Relaxed crystal structures

NbAl4 (P4/nmm), relaxed in r2SCAN:
{"group": "P4/nmm", "origin": 1, "cell": {"a": 3.845, "c": 21.465}, "sites": [["Al", "2a", 0, 0, 0], ["Nb", "2c", 0, 0.5, 0.0999], ["Al", "2c", 0, 0.5, 0.9002], ["Al", "4f", 0, 0, 0.1996], ["Nb", "2c", 0, 0.5, 0.6999], ["Al", "2c", 0, 0.5, 0.2999], ["Al", "4f", 0, 0, 0.3987], ["Al", "2c", 0, 0.5, 0.495]]}

ZrAl4 (P4/nmm), relaxed in r2SCAN:
{"group": "P4/nmm", "origin": 1, "cell": {"a": 3.999, "c": 21.296}, "sites": [["Al", "2a", 0, 0, 0], ["Zr", "2c", 0, 0.5, 0.1061], ["Al", "2c", 0, 0.5, 0.8999], ["Al", "4f", 0, 0, 0.2018], ["Zr", "2c", 0, 0.5, 0.2973], ["Al", "2c", 0, 0.5, 0.697], ["Al", "4f", 0, 0, 0.4018], ["Al", "2c", 0, 0.5, 0.5029]]}

MoAl4 (C2), relaxed in r2SCAN:
{"group": "C2", "cell": {"a": 4.83, "b": 8.522, "c": 11.311, "beta": 102.37}, "sites": [["Mo", "2a", 0, 0, 0], ["Al", "2a", 0, 0.3337, 0], ["Al", "2a", 0, 0.6658, 0], ["Al", "4c", 0.4309, 0.0016, 0.2012], ["Al", "4c", 0.4392, 0.3364, 0.1996], ["Al", "4c", 0.4349, 0.6634, 0.2017], ["Mo", "4c", 0.194, 0.3345, 0.3881], ["Al", "4c", 0.2042, -0.0019, 0.4083], ["Al", "4c", 0.1998, 0.6733, 0.4014]]}

NbAl5 (P4/nmm), relaxed in r2SCAN:
{"group": "P4/nmm", "origin": 1, "cell": {"a": 3.851, "c": 12.887}, "sites": [["Al", "2a", 0, 0, 0], ["Nb", "2c", 0, 0.5, 0.1672], ["Al", "2c", 0, 0.5, 0.8324], ["Al", "4f", 0, 0, 0.3318], ["Al", "2c", 0, 0.5, 0.5083]]}

NbAl4 (I4/mmm), relaxed in r2SCAN:
{"group": "I4/mmm", "cell": {"a": 3.853, "c": 42.602}, "sites": [["Al", "2a", 0, 0, 0], ["Al", "2b", 0, 0, 0.5], ["Al", "8g", 0, 0.5, 0.0494], ["Nb", "4e", 0, 0, 0.0988], ["Al", "4e", 0, 0, 0.401], ["Al", "8g", 0, 0.5, 0.1496], ["Al", "4e", 0, 0, 0.1999], ["Nb", "4e", 0, 0, 0.3003], ["Al", "4d", 0, 0.5, 0.25]]}

TcAl4 (Im-3m), relaxed in r2SCAN:
{"group": "Im-3m", "cell": {"a": 5.767}, "sites": [["Tc", "2a", 0, 0, 0], ["Al", "8c", 0.25, 0.25, 0.25]]}

MoAl4 (Im-3m), relaxed in r2SCAN:
{"group": "Im-3m", "cell": {"a": 5.877}, "sites": [["Mo", "2a", 0, 0, 0], ["Al", "8c", 0.25, 0.25, 0.25]]}
